Relaxed point defects in TaCuAg2S4 (P-42m)

Each is one defect in a periodic cell, named by the atoms that it adds and removes. Nearby atoms may have rearranged, and its site needn't be the most stable one. Unless it was free, the lattice is the bulk crystal's, which may come from another functional.

Ta in place of one S atom (Ag12Cu6S23Ta7, charge +1), loosely relaxed in r2SCAN:
48
Lattice="-6.0261 6.0261 5.5861 -6.0261 -6.0261 5.5861 12.0522 0 5.5861" pbc="T T T"
Ta -0.117 -0.136 0.243
Cu -1.721 -0.127 2.662
Ta 0.612 1.26 2.664
S 1.453 -0.693 3.627
S -1.338 1.625 3.972
Ag -2.926 -0.131 5.362
Ag 8.986 -0.101 5.426
Ta 0.085 0.205 5.402
Ag 0.024 -2.985 5.489
Ta -5.912 -0.18 5.52
Ta 6.016 -0.013 5.503
Ag 3.048 0.183 5.532
Ag -5.284 -3.308 5.802
Ag 0.003 3.173 5.82
Ag -3.383 -5.297 6.075
S -1.145 -1.248 6.747
S -7.078 -1.583 6.95
S 4.648 -1.325 6.853
S -4.59 1.155 6.879
S -1.446 4.961 6.886
S 7.355 1.193 6.976
S 1.304 1.375 6.965
Cu -0.012 -5.948 8.288
Cu 6.006 -0.153 8.307
Cu -5.952 -0.064 8.316
Cu 0.056 -0.045 8.33
S 7.43 -1.46 9.637
S -7.279 1.354 9.645
S 1.234 4.697 9.641
S -1.233 -4.608 9.718
S -4.689 -1.344 9.779
S 1.37 -1.329 9.772
S 4.76 1.114 9.773
S -1.245 1.24 9.778
S 4.846 -4.753 9.967
S -10.626 -1.22 10.083
Ag 6.182 2.859 11.012
Ta -6.014 0.082 11.087
Ag 0.094 -3.018 11.233
Ag -2.952 -0.056 11.225
Ta 0.075 -0.035 11.208
Ag 0.051 2.968 11.17
Ag 3.115 -0.163 11.286
S 4.405 4.298 12.36
S -4.681 1.365 12.492
S 1.393 1.259 12.623
S -1.214 -1.32 12.651
Cu 0.137 -0.036 14.114

Ta in place of one S atom (Ag12Cu6S23Ta7, charge +3), loosely relaxed in r2SCAN:
48
Lattice="-6.0261 6.0261 5.5861 -6.0261 -6.0261 5.5861 12.0522 0 5.5861" pbc="T T T"
S -1.231 -1.247 1.539
Cu -2.2 0.635 2.327
Cu 5.929 -0.025 2.785
S 1.534 0.613 3.506
S -1.735 2.017 4.116
Ag 9.113 -0.516 5.296
Ta 0.1 0.901 5.388
Ag -2.835 -0.226 5.532
Ag 0.037 -3.329 5.599
Ta -5.852 -0.24 5.604
Ta 6.147 -0.095 5.611
Ag -5.767 2.889 5.639
Ag -5.461 -3.364 5.707
Ag 3.19 0.526 5.764
S -0.634 -1.129 6.271
S -7.145 -1.678 6.966
S 4.66 -1.261 6.959
S -4.537 1.009 7.034
S -1.775 5.117 7.04
S 7.613 1.022 7.093
S 1.416 1.632 7.167
Ag -0.351 3.22 7.322
Cu 0.173 -0.064 8.208
Cu -5.854 -0.398 8.375
Cu 6.114 -0.2 8.402
Ta -5.786 -3.577 8.53
S 1.488 -1.34 9.638
S -7.155 1.115 9.622
S 4.682 -4.951 9.664
S -1.335 1.041 9.696
S 1.165 4.491 9.708
S -4.782 -1.794 9.832
S 7.499 -1.534 9.761
S -0.991 -4.588 9.862
S 4.928 1.148 9.861
S -10.614 -1.248 9.959
Ag -9.341 0.81 10.966
Ta 0.105 -0.157 11.09
Ag 3.113 -0.01 11.126
Ag -2.905 -0.373 11.247
Ta -6.117 -0.244 11.173
Ag -0.214 2.861 11.184
Ta 5.974 6.015 11.157
Ag 0.56 -3.118 11.253
S -1.065 -1.562 12.532
S -4.655 0.971 12.476
S 1.339 1.216 12.503
Cu 0.132 -0.162 13.944

Ta in place of one S atom (Ag12Cu6S23Ta7, charge -1, atomic moments summing to 1.3 μB), loosely relaxed in r2SCAN:
48
Lattice="-6.0261 6.0261 5.5861 -6.0261 -6.0261 5.5861 12.0522 0 5.5861" pbc="T T T"
Ta -0.127 -0.137 0.263
Ta 0.751 0.938 2.58
Cu -0.216 -1.567 2.697
S 1.56 -0.94 3.871
S -1.141 1.559 3.9
S 4.694 1.413 4.23
Ag 0.011 -2.815 5.253
Ag 9 0.047 5.425
Ta 6.021 0.035 5.55
Ag -2.899 0.124 5.468
Ta 0.086 0.19 5.491
Ta -5.923 -0.09 5.55
Ag -0.128 3.186 5.611
Ag 3.046 0.177 5.824
Ag -5.176 -3.319 5.878
Ag -3.3 -5.319 5.995
S -1.209 -1.202 6.829
S 1.233 -4.505 6.931
S 4.751 -1.33 6.941
S -4.663 1.311 6.908
S -1.451 4.991 6.903
S -7.119 -1.455 6.97
S 7.354 1.279 6.98
S 1.24 1.466 7.031
Cu -0.078 -5.862 8.322
Cu -5.995 0.045 8.331
Cu 6.115 -0.108 8.354
Cu 0.001 0.009 8.387
S -7.352 1.416 9.65
S 1.245 4.802 9.639
S 4.745 1.134 9.732
S 7.482 -1.372 9.759
S 1.312 -1.284 9.83
S -4.704 -1.18 9.823
S -1.276 1.319 9.822
S 4.827 -4.623 10.021
S -10.65 -1.181 9.989
Ag 6.086 2.936 10.933
Ta -6.067 0.179 11.121
Ag 0.115 3.033 11.143
Ag -0.01 -2.963 11.284
Ag 3.093 -0.115 11.319
Ta 0.034 0.035 11.251
Ag -3.01 0.095 11.311
S 4.322 4.24 12.295
S 1.373 1.328 12.637
S -1.275 -1.22 12.695
Cu 0.074 0.096 14.136

Ta in place of one S atom (Ag12Cu6S23Ta7, charge -3), loosely relaxed in r2SCAN:
48
Lattice="-6.0261 6.0261 5.5861 -6.0261 -6.0261 5.5861 12.0522 0 5.5861" pbc="T T T"
S -1.322 -1.349 1.404
Cu -0.075 -0.113 2.895
S 1.209 -1.478 4.329
S -1.449 1.151 4.304
Ag 2.596 0.827 4.468
Ag 0.689 2.692 4.723
Ta 6.108 -0.021 5.548
Ag 9.138 -0.034 5.537
Ag -3.106 -0.101 5.729
Ta -0.01 -0.047 5.686
Ta -5.87 -5.846 5.82
Ag -0.071 -3.096 5.755
Ag -6.005 -2.966 5.869
S 4.652 -1.198 6.881
S -4.768 1.448 6.936
S -1.116 4.507 6.875
S -7.406 -1.113 6.997
S 7.397 1.25 7.006
S -1.389 -1.381 7.127
S 1.243 1.191 7.151
Ta -4.516 -4.382 7.563
Cu 5.962 -0.001 8.347
Cu -6.087 0.236 8.35
Cu 0.124 5.817 8.328
Cu -0.056 -0.073 8.492
S -4.613 -1.135 9.532
S -1.062 -4.704 9.632
S 4.679 1.413 9.68
S 4.761 -4.645 9.843
S 7.206 -1.288 9.823
S 1.394 4.6 9.816
S 1.322 -1.3 9.886
S -10.611 -1.174 9.88
S -7.403 1.274 9.904
S -1.305 1.279 9.883
Ag 6.018 3.155 11.03
Ta -5.964 -0.08 11.117
Ta 5.957 0.136 11.144
Ag -2.963 -0.108 11.215
Ag 2.986 0.179 11.156
Ag 0.06 -3.034 11.282
Ta 0.007 -0.011 11.297
Ag -0.022 3.019 11.289
Ag -8.994 0.121 11.625
S -4.659 1.192 12.572
S -1.271 -1.345 12.697
S 1.29 1.329 12.677
Cu 0.01 0.005 14.113

Ta in place of one S atom (Ag12Cu6S23Ta7, charge +2, atomic moments summing to 0.6 μB), loosely relaxed in r2SCAN:
48
Lattice="-6.0261 6.0261 5.5861 -6.0261 -6.0261 5.5861 12.0522 0 5.5861" pbc="T T T"
Ta -0.113 -0.145 0.211
Cu -1.678 -0.13 2.622
Ta 0.683 1.236 2.589
S 1.487 -0.654 3.677
S -1.271 1.579 3.968
Ag -2.936 -0.186 5.37
Ag 8.988 -0.085 5.414
Ag -5.863 2.851 5.439
Ag -0.093 -3.027 5.545
Ta -5.919 -0.187 5.514
Ta 6.026 -0.008 5.503
Ta 0.095 0.201 5.47
Ag 3.068 0.243 5.591
Ag -5.325 -3.309 5.798
Ag 0.038 3.174 5.796
Ag -3.35 -5.271 5.91
S -1.149 -1.222 6.785
S -7.088 -1.591 6.942
S 4.652 -1.32 6.851
S -4.589 1.135 6.878
S -1.439 4.934 6.892
S 7.367 1.191 6.979
S 1.3 1.397 7.006
Cu -0.022 -5.949 8.291
Cu 6.007 -0.152 8.302
Cu -5.967 -0.074 8.31
Cu 0.052 0.004 8.368
S 7.421 -1.48 9.63
S -7.331 1.333 9.65
S 1.239 4.704 9.638
S -1.233 -4.6 9.727
S -4.69 -1.328 9.776
S 1.353 -1.321 9.774
S 4.763 1.113 9.77
S -1.268 1.254 9.806
S 4.848 -4.755 9.942
S -10.616 -1.225 10.069
Ta -6.031 0.072 11.092
Ta 0.063 -0.032 11.222
Ag 0.063 2.976 11.166
Ag 0.094 -3.016 11.251
Ag 3.107 -0.155 11.266
Ag -2.965 -0.052 11.256
S 4.411 4.296 12.327
S -4.709 1.371 12.492
S 1.396 1.261 12.62
S -1.219 -1.323 12.666
Cu 0.141 -0.038 14.103

Ta in place of one S atom (Ag12Cu6S23Ta7, charge -2, atomic moments summing to 0.7 μB), loosely relaxed in r2SCAN:
48
Lattice="-6.0261 6.0261 5.5861 -6.0261 -6.0261 5.5861 12.0522 0 5.5861" pbc="T T T"
S -1.224 -1.196 1.489
Cu 0.114 0.119 2.947
S 4.892 1.3 4.104
S 1.145 -1.566 4.341
Ag 2.514 0.674 4.269
S -1.542 1.091 4.348
Ag 0.552 2.568 4.58
Ta 6.109 -0.004 5.584
Ag 9.155 -0.005 5.577
Ag -6.026 -2.93 5.743
Ta -0.117 -0.169 5.686
Ta -5.847 -5.791 5.791
Ag -0.103 -3.175 5.805
Ag -3.145 -0.146 5.861
S 4.711 -1.197 6.943
S -1.172 4.539 6.94
S -7.405 -1.152 6.982
S 1.214 1.146 6.994
S 7.401 1.314 6.996
S -4.783 1.437 7.004
S -1.422 -1.456 7.2
Ta -4.355 -4.161 7.423
Cu -6.06 0.12 8.368
Cu 5.996 0.078 8.365
Cu 0.088 5.855 8.362
Cu -0.044 -0.051 8.47
S -4.62 -1.258 9.581
S 4.692 1.45 9.726
S 4.759 -4.639 9.816
S 7.233 -1.232 9.821
S 1.405 4.653 9.832
S 1.326 -1.291 9.854
S -10.623 -1.18 9.886
S -7.359 1.213 9.89
S -1.292 1.303 9.862
Ta -5.965 -0.148 11.148
Ag 2.993 0.159 11.149
Ag 6.012 3.188 11.13
Ag -2.952 -0.105 11.183
Ta 5.958 0.148 11.168
Ag 0.036 -3.014 11.254
Ta 0.02 0.005 11.276
Ag 0.008 3.036 11.288
Ag -8.984 0.12 11.559
S -4.649 1.146 12.575
S -1.259 -1.321 12.685
S 1.31 1.331 12.665
Cu 0.028 0.014 14.102

Ta in place of one S atom (Ag12Cu6S23Ta7, charge -4, atomic moments summing to 2 μB), loosely relaxed in r2SCAN:
48
Lattice="-6.0261 6.0261 5.5861 -6.0261 -6.0261 5.5861 12.0522 0 5.5861" pbc="T T T"
S -1.208 -1.129 1.517
Cu 0.011 0.249 2.96
Ag 2.64 0.235 3.545
S 4.886 1.262 4.112
S 1.042 -1.669 4.408
S -1.568 1.13 4.495
Ag 1.015 2.25 4.506
Ta 6.152 0.041 5.6
Ag 9.172 0.018 5.61
Ag -6.012 3.26 5.58
Ta -0.142 -0.198 5.724
Ta -5.835 -5.702 5.809
Ag -0.319 -3.233 5.863
Ag -3.172 -0.172 5.968
S -7.39 -1.186 6.905
S 4.662 -1.081 6.958
S 1.215 1.129 7.002
S 7.438 1.372 7.017
S -1.041 4.413 6.982
S -4.827 1.447 7.061
Ta -4.468 -3.968 7.301
S -1.456 -1.46 7.299
Cu -6.063 0.024 8.376
Cu 5.956 0.226 8.361
Cu 0.152 5.839 8.385
Cu -0.076 0.017 8.499
S -4.614 -1.341 9.622
S 4.707 -4.674 9.745
S 7.253 -1.068 9.734
S 4.667 1.557 9.759
S 1.322 -1.229 9.853
S -10.583 -1.114 9.935
S -7.423 1.062 9.901
S -1.313 1.362 9.902
S 1.443 4.645 9.885
Ag 6.009 -2.869 11
Ag 0.072 -3.004 11.179
Ta -5.955 -0.187 11.167
Ag -2.967 -0.106 11.172
Ag 2.99 0.214 11.158
Ta 5.952 0.202 11.158
Ta 0.004 0.041 11.291
Ag -0.019 3.094 11.377
Ag -8.994 -0.015 11.91
S -4.668 1.172 12.566
S -1.253 -1.345 12.663
S 1.299 1.348 12.698
Cu 0.033 -0.034 14.104

Ta in place of one Ag atom (Ag11Cu6S24Ta7, charge +2, atomic moments summing to 1.4 μB), loosely relaxed in r2SCAN:
48
Lattice="-6.0261 6.0261 5.5861 -6.0261 -6.0261 5.5861 12.0522 0 5.5861" pbc="T T T"
S -1.36 -1.314 1.393
Cu 0.007 -0.103 2.796
S -1.295 1.277 4.125
S 1.302 -1.359 4.218
S 4.659 1.35 4.205
Ag 8.974 -0.005 5.517
Ag 0.026 2.994 5.48
Ta -6.011 -0.007 5.581
Ag -3.011 -0.017 5.589
Ta -0.012 -0.004 5.591
Ag 2.985 0.011 5.634
Ta 5.978 0.011 5.585
Ta 11.959 -0.015 5.579
Ag 0 -3.015 5.686
Ag -6.055 2.991 5.694
S -4.557 -4.818 6.917
S -1.484 4.78 6.904
S -7.322 -1.366 6.952
S -1.327 -1.295 7.009
S 4.693 -1.293 7.009
S -4.73 1.275 7.047
S 1.268 1.342 6.982
S 7.332 1.301 6.968
Cu -0.084 -5.949 8.386
Cu -6.038 -0.103 8.377
Cu -0.005 0.015 8.382
Cu 6.032 0.015 8.376
S 4.722 -4.726 9.733
S 1.334 -1.295 9.748
S 7.359 -1.294 9.747
S 1.222 4.728 9.719
S -4.667 -1.314 9.779
S -7.495 1.211 9.835
S -1.304 1.302 9.79
S 4.758 1.338 9.778
S -10.569 -1.254 9.853
Ag 6.041 -3.02 11.067
Ag 3.045 0.002 11.126
Ag 0.037 -2.998 11.16
Ta -9.038 -0.005 11.169
Ta -5.933 -0.011 11.177
Ag -2.947 -0.007 11.239
Ta 0.05 0.01 11.171
Ag -0.036 3.028 11.187
S -1.22 -1.298 12.624
S -4.719 1.304 12.606
S 1.372 1.348 12.551
Cu 0.093 0.069 13.956

Ta in place of one Ag atom (Ag11Cu6S24Ta7, charge +1, atomic moments summing to 0.7 μB), loosely relaxed in r2SCAN:
48
Lattice="-6.0261 6.0261 5.5861 -6.0261 -6.0261 5.5861 12.0522 0 5.5861" pbc="T T T"
S -1.296 -1.3 1.385
Cu 0.042 -0.048 2.793
Cu 5.923 0.037 2.802
S -1.291 1.286 4.134
S 1.304 -1.349 4.211
S 4.664 1.338 4.208
Ag 9.016 -0.016 5.525
Ag -0.01 3.006 5.531
Ag -0.027 -3.021 5.637
Ta -6.011 -0.007 5.584
Ag -3.01 -0.006 5.588
Ta -0.009 -0.004 5.587
Ag 2.989 0.002 5.629
Ta 5.994 0.006 5.582
Ag -6.015 3.002 5.639
Ta -6.01 6.015 5.582
S -1.528 4.744 6.949
S -4.502 -4.772 6.955
S -7.323 -1.353 6.958
S -1.328 -1.298 7.001
S 4.705 -1.3 7.007
S -4.732 1.285 7.036
S 1.272 1.334 6.987
S 7.345 1.294 6.966
Cu -6.076 -0.039 8.378
Cu -0.011 0.011 8.382
Cu 6.04 0.011 8.375
S 1.324 -1.301 9.749
S 1.237 4.725 9.724
S 4.767 -4.737 9.754
S -10.525 -1.287 9.806
S -4.733 -1.295 9.783
S 7.361 -1.297 9.754
S -7.552 1.26 9.801
S -1.315 1.295 9.792
S 4.755 1.33 9.772
Ag 6.069 -3.025 11.117
Ag 3.04 -0.005 11.131
Ag 0.026 -3.005 11.167
Ta -9.039 -0.007 11.171
Ta -6.044 -0.008 11.175
Ag -2.989 -0.016 11.231
Ta 0.036 0.004 11.174
Ag -0.024 3.021 11.181
S -1.236 -1.301 12.619
S -4.768 1.289 12.59
S 1.365 1.335 12.55
Cu 0.104 0.035 13.958

Ta in place of one Ag atom (Ag11Cu6S24Ta7, charge +3, atomic moments summing to 0.7 μB), relaxed in r2SCAN:
48
Lattice="-6.0261 6.0261 5.5861 -6.0261 -6.0261 5.5861 12.0522 0 5.5861" pbc="T T T"
S -1.352 -1.305 1.387
Cu 0.023 -0.112 2.788
S -1.286 1.273 4.114
S 1.3 -1.371 4.225
S 4.661 1.357 4.209
Ag 8.969 -0.003 5.505
Ag 0.03 2.997 5.46
Ta -6.011 -0.009 5.581
Ag -3.01 -0.022 5.586
Ta -0.01 -0.004 5.589
Ag 2.984 0.017 5.642
Ta 5.977 0.01 5.589
Ag -0.016 -3.025 5.69
Ag -6.058 2.994 5.708
S -4.543 -4.82 6.924
S -7.318 -1.376 6.947
S -1.518 4.78 6.905
S -1.322 -1.292 7.01
S 4.692 -1.291 7.015
S 7.341 1.293 6.967
S 1.26 1.353 6.975
S -4.738 1.273 7.054
Cu -0.117 -5.951 8.378
Cu -6.054 -0.106 8.385
Cu -0.001 0.019 8.383
Cu 6.028 0.019 8.375
S 4.736 -4.729 9.737
S 1.334 -1.292 9.742
S 7.355 -1.292 9.745
S 1.203 4.73 9.703
S -10.535 -1.256 9.848
S -4.676 -1.301 9.785
S -7.508 1.212 9.829
S -1.315 1.293 9.793
S 4.764 1.346 9.784
Ag 6.061 -3.03 11.067
Ag 3.046 0.003 11.119
Ag 0.055 -2.996 11.167
Ta -9.039 0.003 11.166
Ta -5.939 -0.012 11.184
Ta 0.052 0.01 11.169
Ag -0.054 3.029 11.178
Ta 5.939 6.006 11.157
Ag -2.943 -0.008 11.256
S 1.37 1.355 12.547
S -1.201 -1.296 12.642
S -4.734 1.299 12.609
Cu 0.121 0.075 13.967

Ta in place of one Cu atom (Ag12Cu5S24Ta7, charge +2), loosely relaxed in r2SCAN:
48
Lattice="-6.0261 6.0261 5.5861 -6.0261 -6.0261 5.5861 12.0522 0 5.5861" pbc="T T T"
S -1.357 -1.359 1.384
Ta -0.009 -0.015 2.79
S 1.353 -1.352 4.186
S -1.361 1.337 4.193
S 4.7 1.309 4.184
Ag 9.021 0.073 5.514
Ag -5.946 2.994 5.528
Ag -0.077 -3.03 5.633
Ag -3.036 -0.114 5.646
Ta 6.026 0 5.583
Ag 0.09 3.02 5.618
Ta -0.001 -0.003 5.69
Ag 3.029 0.072 5.657
S -4.671 -4.698 6.979
S -7.35 -1.309 6.99
S -1.304 -1.316 7.046
S 4.718 -1.301 6.997
S -4.704 1.301 6.986
S 1.31 1.308 7.038
S 7.35 1.311 6.984
S -1.303 4.694 6.979
Cu -0.013 -6.019 8.374
Cu -6.027 -0.005 8.375
Cu -0.001 0.012 8.424
Cu 6.038 0.008 8.379
S 4.715 -4.713 9.717
S -4.704 -1.307 9.762
S 1.313 -1.312 9.767
S 7.324 -1.337 9.772
S -7.347 1.305 9.762
S -1.319 1.319 9.772
S 4.73 1.316 9.764
S 1.308 4.726 9.755
Ag 5.943 -3.011 11.148
Ag -9.016 -0.116 11.094
Ag -0.002 -3.013 11.17
Ta -6.02 0 11.167
Ag -3.013 0.007 11.184
Ta 0.001 0.005 11.168
Ag 3.012 0.004 11.154
Ta 6.017 -0.004 11.17
Ag -0.001 3.022 11.169
S -1.312 -1.307 12.571
S -4.733 1.318 12.573
S 1.321 1.322 12.562
Cu 0.001 0.023 13.912
S 1.302 -1.311 15.288
Ta -0.005 -0.005 16.648

Ta in place of one Cu atom (Ag12Cu5S24Ta7, charge +1, atomic moments summing to 0.6 μB), loosely relaxed in r2SCAN:
48
Lattice="-6.0261 6.0261 5.5861 -6.0261 -6.0261 5.5861 12.0522 0 5.5861" pbc="T T T"
S -1.355 -1.354 1.37
Ta -0.006 -0.02 2.788
Cu 6.003 0.005 2.789
S 1.348 -1.349 4.204
S -1.351 1.334 4.204
S 4.699 1.304 4.189
Ag 9.017 0.058 5.486
Ta 6.026 -0.006 5.582
Ag 0.069 3.026 5.646
Ag -0.065 -3.033 5.657
Ag -3.031 -0.091 5.668
Ta 0.002 -0.003 5.695
Ag 3.033 0.057 5.683
S -4.678 -4.694 6.966
S -7.339 -1.311 6.987
S 4.731 -1.311 7.006
S -4.714 1.31 6.989
S 7.351 1.305 6.977
S -1.321 4.711 6.981
S -1.31 -1.319 7.064
S 1.316 1.317 7.056
Cu -6.026 0.001 8.375
Cu -0.002 0.014 8.436
Cu 6.046 0.007 8.378
S 4.71 -4.706 9.698
S 1.295 4.715 9.746
S -4.714 -1.31 9.765
S 1.313 -1.315 9.772
S 7.344 -1.318 9.768
S -7.337 1.314 9.759
S -1.323 1.32 9.779
S 4.723 1.305 9.757
Ag 5.959 -3.001 11.112
Ag -9.02 -0.089 11.074
Ag 6.091 2.992 11.092
Ag -0.002 -3.018 11.171
Ta -6.027 0 11.168
Ag -3.017 -0.002 11.178
Ta 0.001 0.003 11.169
Ag 3.016 -0.004 11.16
Ta 6.025 -0.002 11.168
Ag -0.001 3.018 11.169
S -1.314 -1.311 12.568
S -4.727 1.305 12.583
S 1.325 1.322 12.557
Cu 0.003 0.021 13.902
S 1.309 -1.317 15.272
Ta -0.004 -0.004 16.644
